Relaxed structures: GaAs0.4375Sb0.5625/GaAs0.75Sb0.25 on InP(001)

Each layer is strained to the substrate's lattice, and an alloy is one quasirandom cell.

A superlattice of the two layers (As27Ga48Sb21), relaxed in r2SCAN:
96
Lattice="8.3226 0 0 0 8.3226 0 0 0 34.7436" pbc="T T T"
Ga 8.309 4.161 0.533
Ga 0.087 0.01 0.671
Ga 4.183 4.022 0.655
Ga 4.054 0.12 0.795
Sb 2.046 4.133 2.121
Sb 6.27 0.04 2.211
As 2.033 0.054 2.181
Sb 6.285 4.117 2.193
Ga 2.074 6.335 3.543
Ga 1.978 2.016 3.669
Ga 6.238 6.239 3.71
Ga 6.37 2.079 3.831
As 0.072 2.066 5.215
Sb 4.117 2.072 5.2
Sb 0.056 6.248 5.19
Sb 4.096 6.253 5.195
Ga 0.1 0.096 6.673
Ga 0.113 4.057 6.659
Ga 4.051 0.003 6.774
Ga 4.038 4.16 6.761
As 2.042 0.027 8.179
Sb 6.269 0.03 8.169
As 2.041 4.13 8.181
Sb 6.268 4.132 8.17
Ga 1.991 6.241 9.507
Ga 2.068 2.078 9.599
Ga 6.364 6.252 9.68
Ga 6.243 2.07 9.773
As 0.046 2.072 11.049
As 4.107 2.063 11.044
As 0.068 6.255 11.045
Sb 4.126 6.249 11.053
Ga 0.097 0.006 12.441
Ga 0.047 4.161 12.384
Ga 4.052 0.108 12.536
Ga 4.129 4.042 12.478
As 2.044 0.046 13.952
Sb 6.265 0.033 13.957
Sb 2.056 4.136 14.03
Sb 6.278 4.123 13.954
Ga 2.079 6.383 15.391
Ga 1.982 1.958 15.504
Ga 6.237 6.24 15.469
Ga 6.361 2.076 15.577
As 0.033 2.028 16.998
Sb 4.149 2.04 17
Sb 0.023 6.276 16.989
Sb 4.133 6.29 17.003
Ga 0.105 4.047 18.386
Ga 8.314 0.097 18.521
Ga 4.04 4.16 18.501
Ga 4.182 0.01 18.636
As 2.048 0.034 19.907
As 2.033 4.125 19.899
Sb 6.273 4.14 19.893
As 6.285 0.042 19.974
Ga 1.972 6.245 21.203
Ga 2.071 2.074 21.317
Ga 6.372 6.324 21.345
Ga 6.25 2.021 21.446
As 4.11 2.066 22.742
Sb 4.121 6.249 22.696
As 0.065 6.256 22.747
As 0.05 2.07 22.753
Ga 0.111 0.006 24.13
Ga 0.099 4.158 24.111
Ga 4.046 0.079 24.181
Ga 4.058 4.075 24.162
As 2.068 0.013 25.609
Sb 6.249 0.011 25.604
As 2.069 4.15 25.602
Sb 6.25 4.15 25.599
Ga 2.068 2.072 26.986
Ga 2.08 6.253 26.973
Ga 6.238 6.239 27.147
Ga 6.255 2.083 27.163
As 0.052 2.074 28.425
As 4.112 2.074 28.423
As 0.048 6.249 28.422
As 4.109 6.25 28.424
Ga 0.037 0.011 29.796
Ga 4.124 0.001 29.811
Ga 0.103 4.151 29.755
Ga 4.05 4.162 29.768
As 6.254 0.015 31.135
As 2.07 0.005 31.199
As 2.067 4.151 31.213
Sb 6.247 4.158 31.204
Ga 2.018 6.248 32.542
Ga 6.244 1.96 32.646
Ga 2.072 2.067 32.587
Ga 6.324 6.375 32.598
As 0.015 2.04 33.979
As 4.14 2.024 33.985
As 0.026 6.29 33.984
Sb 4.153 6.276 34.057
